Relaxed structures: P63/mmc MoSe2(0001) on P-4m2 CdZnTe2(100) [zincblende (110)]

12 cells of MoSe2(0001) on 4 of CdZnTe2(100), with [11-20] along [001]; the film is strained by +3.0% and −3.6% in the plane and +0.5% along its normal. The learned potential PET-MAD placed the film on the substrate, for up to three pairs of terminations. DFT then relaxed up to 6 Å on each side of the interface, with the rest of the substrate held and the rest of the film rigid, and the same atoms of each slab alone.

The strained slab of P63/mmc MoSe2(0001) alone (48 Mo and 96 Se atoms), relaxed in r2SCAN+rVV10:
144
Lattice="0 6.3806 0 -17.722 0 0 0 0 38.4" pbc="T T F"
Se -13.494 0.005 7.638
Se -7.586 0.005 7.638
Se -1.679 0.004 7.638
Se -16.447 1.599 7.638
Se -10.54 1.6 7.638
Se -4.632 1.6 7.638
Se -13.494 3.195 7.638
Se -7.586 3.195 7.638
Se -1.679 3.195 7.638
Se -16.447 4.79 7.638
Se -10.54 4.79 7.638
Se -4.632 4.79 7.638
Mo -15.441 0.004 9.296
Mo -9.534 0.005 9.296
Mo -3.626 0.005 9.296
Mo -12.488 1.6 9.296
Mo -6.58 1.6 9.296
Mo -0.673 1.6 9.296
Mo -15.441 3.195 9.296
Mo -9.534 3.195 9.296
Mo -3.626 3.195 9.296
Mo -12.488 4.79 9.296
Mo -6.58 4.791 9.296
Mo -0.673 4.79 9.296
Se -13.494 0.005 10.955
Se -7.586 0.005 10.955
Se -1.678 0.005 10.955
Se -16.447 1.6 10.955
Se -10.54 1.6 10.955
Se -4.632 1.6 10.955
Se -13.494 3.195 10.955
Se -7.586 3.195 10.955
Se -1.678 3.195 10.955
Se -16.447 4.79 10.955
Se -10.54 4.791 10.955
Se -4.632 4.79 10.955
Se -15.414 0.006 14.243
Se -9.506 0.006 14.243
Se -3.599 0.006 14.243
Se -12.46 1.601 14.243
Se -6.553 1.601 14.243
Se -0.645 1.601 14.243
Se -15.414 3.196 14.243
Se -9.506 3.196 14.243
Se -3.599 3.196 14.243
Se -12.46 4.791 14.243
Se -6.553 4.791 14.243
Se -0.645 4.791 14.243
Mo -13.466 0.005 15.906
Mo -7.559 0.005 15.906
Mo -1.651 0.005 15.906
Mo -16.42 1.6 15.906
Mo -10.512 1.6 15.906
Mo -4.605 1.6 15.906
Mo -13.466 3.195 15.906
Mo -7.559 3.195 15.906
Mo -1.651 3.195 15.906
Mo -16.42 4.79 15.906
Mo -10.512 4.79 15.906
Mo -4.605 4.79 15.906
Se -15.414 0.005 17.569
Se -9.507 0.005 17.569
Se -3.599 0.005 17.569
Se -12.46 1.6 17.569
Se -6.553 1.6 17.569
Se -0.646 1.6 17.569
Se -15.414 3.195 17.569
Se -9.507 3.195 17.569
Se -3.599 3.195 17.569
Se -12.46 4.79 17.569
Se -6.553 4.79 17.569
Se -0.646 4.79 17.569
Se -13.459 0.007 20.841
Se -7.552 0.007 20.841
Se -1.645 0.007 20.841
Se -16.413 1.602 20.841
Se -10.506 1.602 20.841
Se -4.598 1.602 20.841
Se -13.459 3.197 20.841
Se -7.552 3.197 20.841
Se -1.645 3.197 20.841
Se -16.413 4.793 20.841
Se -10.506 4.793 20.841
Se -4.598 4.793 20.841
Mo -15.407 0.007 22.503
Mo -9.5 0.007 22.503
Mo -3.592 0.007 22.503
Mo -12.453 1.603 22.503
Mo -6.546 1.603 22.503
Mo -0.639 1.603 22.503
Mo -15.407 3.198 22.503
Mo -9.5 3.198 22.503
Mo -3.592 3.198 22.503
Mo -12.453 4.793 22.503
Mo -6.546 4.793 22.503
Mo -0.639 4.793 22.503
Se -13.459 0.007 24.165
Se -7.552 0.007 24.165
Se -1.644 0.007 24.165
Se -16.413 1.603 24.165
Se -10.505 1.603 24.165
Se -4.598 1.603 24.165
Se -13.459 3.198 24.165
Se -7.552 3.198 24.165
Se -1.644 3.198 24.165
Se -16.413 4.793 24.165
Se -10.505 4.793 24.165
Se -4.598 4.793 24.165
Se -15.393 0.007 27.471
Se -9.486 0.007 27.471
Se -3.579 0.007 27.471
Se -12.44 1.602 27.471
Se -6.532 1.602 27.471
Se -0.625 1.602 27.471
Se -15.393 3.197 27.471
Se -9.486 3.197 27.471
Se -3.579 3.197 27.471
Se -12.44 4.792 27.471
Se -6.532 4.792 27.471
Se -0.625 4.792 27.471
Mo -13.447 0.006 29.125
Mo -7.54 0.006 29.125
Mo -1.632 0.006 29.125
Mo -16.401 1.601 29.125
Mo -10.493 1.601 29.125
Mo -4.586 1.601 29.125
Mo -13.447 3.196 29.125
Mo -7.54 3.196 29.125
Mo -1.632 3.196 29.125
Mo -16.401 4.792 29.125
Mo -10.493 4.792 29.125
Mo -4.586 4.792 29.125
Se -15.392 0.006 30.784
Se -9.484 0.006 30.784
Se -3.577 0.006 30.784
Se -12.438 1.601 30.784
Se -6.531 1.601 30.784
Se -0.623 1.601 30.784
Se -15.392 3.197 30.784
Se -9.484 3.197 30.784
Se -3.577 3.197 30.784
Se -12.438 4.792 30.784
Se -6.531 4.792 30.784
Se -0.623 4.792 30.784

The interface (20 Cd, 48 Mo, 96 Se, 40 Te and 20 Zn atoms), relaxed in r2SCAN+rVV10:
224
Lattice="0 6.3806 0 -17.722 0 0 0 0 60.48" pbc="T T F"
Te -15.511 4.465 6.788
Te -11.08 4.465 6.788
Te -6.65 4.465 6.788
Te -2.219 4.465 6.788
Cd -13.295 5.92 7.508
Cd -8.865 5.92 7.508
Cd -4.434 5.92 7.508
Cd -0.004 5.92 7.508
Zn -15.509 3.23 9.094
Zn -11.079 3.23 9.094
Zn -6.648 3.23 9.094
Zn -2.218 3.23 9.094
Te -13.294 1.747 9.153
Te -8.864 1.747 9.153
Te -4.434 1.747 9.153
Te -0.003 1.747 9.153
Cd -13.292 0 11.358
Cd -8.861 0 11.358
Cd -4.431 0 11.358
Cd 0 0 11.358
Te -15.507 4.653 11.358
Te -11.076 4.653 11.358
Te -6.646 4.653 11.358
Te -2.215 4.653 11.358
Te -13.292 1.727 13.573
Te -8.861 1.727 13.573
Te -4.431 1.727 13.573
Te 0 1.727 13.573
Zn -15.507 3.19 13.573
Zn -11.076 3.19 13.573
Zn -6.646 3.19 13.573
Zn -2.215 3.19 13.573
Cd -13.292 0 15.788
Cd -8.861 0 15.788
Cd -4.431 0 15.788
Cd 0 0 15.788
Te -15.507 4.653 15.788
Te -11.076 4.653 15.788
Te -6.646 4.653 15.788
Te -2.215 4.653 15.788
Te -13.292 1.727 18.003
Te -8.861 1.727 18.003
Te -4.431 1.727 18.003
Te 0 1.727 18.003
Zn -15.507 3.19 18.003
Zn -11.076 3.19 18.003
Zn -6.646 3.19 18.003
Zn -2.215 3.19 18.003
Cd -13.292 0 20.219
Cd -8.861 0 20.219
Cd -4.431 0 20.219
Cd 0 0 20.219
Te -15.507 4.653 20.219
Te -11.076 4.653 20.219
Te -6.646 4.653 20.219
Te -2.215 4.653 20.219
Zn -15.495 3.169 22.399
Zn -11.075 3.168 22.399
Zn -6.651 3.172 22.402
Zn -2.219 3.159 22.39
Te -17.716 1.701 22.455
Te -13.288 1.69 22.475
Te -8.861 1.694 22.473
Te -4.436 1.694 22.465
Te -15.497 4.673 24.59
Te -11.075 4.707 24.57
Te -6.645 4.686 24.59
Te -2.217 4.67 24.571
Cd 0.002 0.019 24.738
Cd -4.423 0.035 24.772
Cd -13.296 0.052 24.807
Cd -8.855 0.055 24.803
Zn -15.512 2.734 26.32
Zn -2.209 2.735 26.295
Zn -11.08 2.789 26.306
Zn -6.63 2.753 26.324
Te -13.279 1.65 27.113
Te -4.415 1.608 27.09
Te -0.007 1.581 27.057
Te -8.87 1.665 27.099
Se -8.391 0.348 30.549
Se -14.321 0.355 30.536
Se -2.49 0.362 30.524
Se -11.349 1.955 30.527
Se -5.466 1.96 30.548
Se -14.315 3.553 30.528
Se -8.393 3.552 30.539
Se -2.491 3.553 30.523
Se -17.256 5.149 30.534
Se -11.352 5.144 30.519
Se -5.45 5.146 30.525
Se -17.251 1.966 30.563
Mo -16.257 0.362 32.205
Mo -10.346 0.356 32.187
Mo -4.442 0.362 32.185
Mo -13.304 1.954 32.181
Mo -7.402 1.952 32.205
Mo -1.488 1.958 32.189
Mo -16.252 3.559 32.208
Mo -10.347 3.552 32.187
Mo -4.441 3.554 32.188
Mo -13.299 5.146 32.186
Mo -7.389 5.142 32.207
Mo -1.484 5.149 32.187
Se -14.301 0.361 33.849
Se -2.495 0.362 33.844
Se -11.356 1.954 33.84
Se -14.297 3.55 33.849
Se -2.493 3.553 33.844
Se -11.354 5.145 33.844
Se -8.406 0.355 33.861
Se -17.265 1.961 33.861
Se -5.444 1.956 33.851
Se -8.407 3.549 33.859
Se -5.437 5.147 33.852
Se -17.267 5.151 33.86
Se -16.254 0.366 37.042
Se -10.347 0.366 37.042
Se -4.44 0.366 37.042
Se -13.301 1.961 37.042
Se -7.393 1.961 37.042
Se -1.486 1.961 37.042
Se -16.254 3.556 37.042
Se -10.347 3.556 37.042
Se -4.44 3.556 37.042
Se -13.301 5.151 37.042
Se -7.393 5.151 37.042
Se -1.486 5.151 37.042
Mo -14.307 0.365 38.705
Mo -8.399 0.365 38.705
Mo -2.492 0.365 38.705
Mo -17.26 1.96 38.705
Mo -11.353 1.96 38.705
Mo -5.446 1.96 38.705
Mo -14.307 3.555 38.705
Mo -8.399 3.555 38.705
Mo -2.492 3.555 38.705
Mo -17.26 5.151 38.705
Mo -11.353 5.151 38.705
Mo -5.446 5.151 38.705
Se -16.255 0.365 40.368
Se -10.347 0.365 40.368
Se -4.44 0.365 40.368
Se -13.301 1.96 40.368
Se -7.394 1.96 40.368
Se -1.486 1.96 40.368
Se -16.255 3.555 40.368
Se -10.347 3.555 40.368
Se -4.44 3.555 40.368
Se -13.301 5.151 40.368
Se -7.394 5.151 40.368
Se -1.486 5.151 40.368
Se -14.3 0.367 43.64
Se -8.393 0.367 43.64
Se -2.485 0.367 43.64
Se -17.254 1.963 43.64
Se -11.346 1.963 43.64
Se -5.439 1.963 43.64
Se -14.3 3.558 43.64
Se -8.393 3.558 43.64
Se -2.485 3.558 43.64
Se -17.254 5.153 43.64
Se -11.346 5.153 43.64
Se -5.439 5.153 43.64
Mo -16.248 0.368 45.302
Mo -10.34 0.368 45.302
Mo -4.433 0.368 45.302
Mo -13.294 1.963 45.302
Mo -7.387 1.963 45.302
Mo -1.479 1.963 45.302
Mo -16.248 3.558 45.302
Mo -10.34 3.558 45.302
Mo -4.433 3.558 45.302
Mo -13.294 5.153 45.302
Mo -7.387 5.153 45.302
Mo -1.479 5.153 45.302
Se -14.3 0.368 46.964
Se -8.392 0.368 46.964
Se -2.485 0.368 46.964
Se -17.253 1.963 46.964
Se -11.346 1.963 46.964
Se -5.439 1.963 46.964
Se -14.3 3.558 46.964
Se -8.392 3.558 46.964
Se -2.485 3.558 46.964
Se -17.253 5.153 46.964
Se -11.346 5.153 46.964
Se -5.439 5.153 46.964
Se -16.234 0.367 50.27
Se -10.326 0.367 50.27
Se -4.419 0.367 50.27
Se -13.28 1.962 50.27
Se -7.373 1.962 50.27
Se -1.466 1.962 50.27
Se -16.234 3.557 50.27
Se -10.326 3.557 50.27
Se -4.419 3.557 50.27
Se -13.28 5.152 50.27
Se -7.373 5.152 50.27
Se -1.466 5.152 50.27
Mo -14.288 0.366 51.924
Mo -8.38 0.366 51.924
Mo -2.473 0.366 51.924
Mo -17.241 1.961 51.924
Mo -11.334 1.961 51.924
Mo -5.427 1.961 51.924
Mo -14.288 3.557 51.924
Mo -8.38 3.557 51.924
Mo -2.473 3.557 51.924
Mo -17.241 5.152 51.924
Mo -11.334 5.152 51.924
Mo -5.427 5.152 51.924
Se -16.232 0.367 53.583
Se -10.325 0.367 53.583
Se -4.418 0.367 53.583
Se -13.279 1.962 53.583
Se -7.371 1.962 53.583
Se -1.464 1.962 53.583
Se -16.232 3.557 53.583
Se -10.325 3.557 53.583
Se -4.418 3.557 53.583
Se -13.279 5.152 53.583
Se -7.371 5.152 53.583
Se -1.464 5.152 53.583
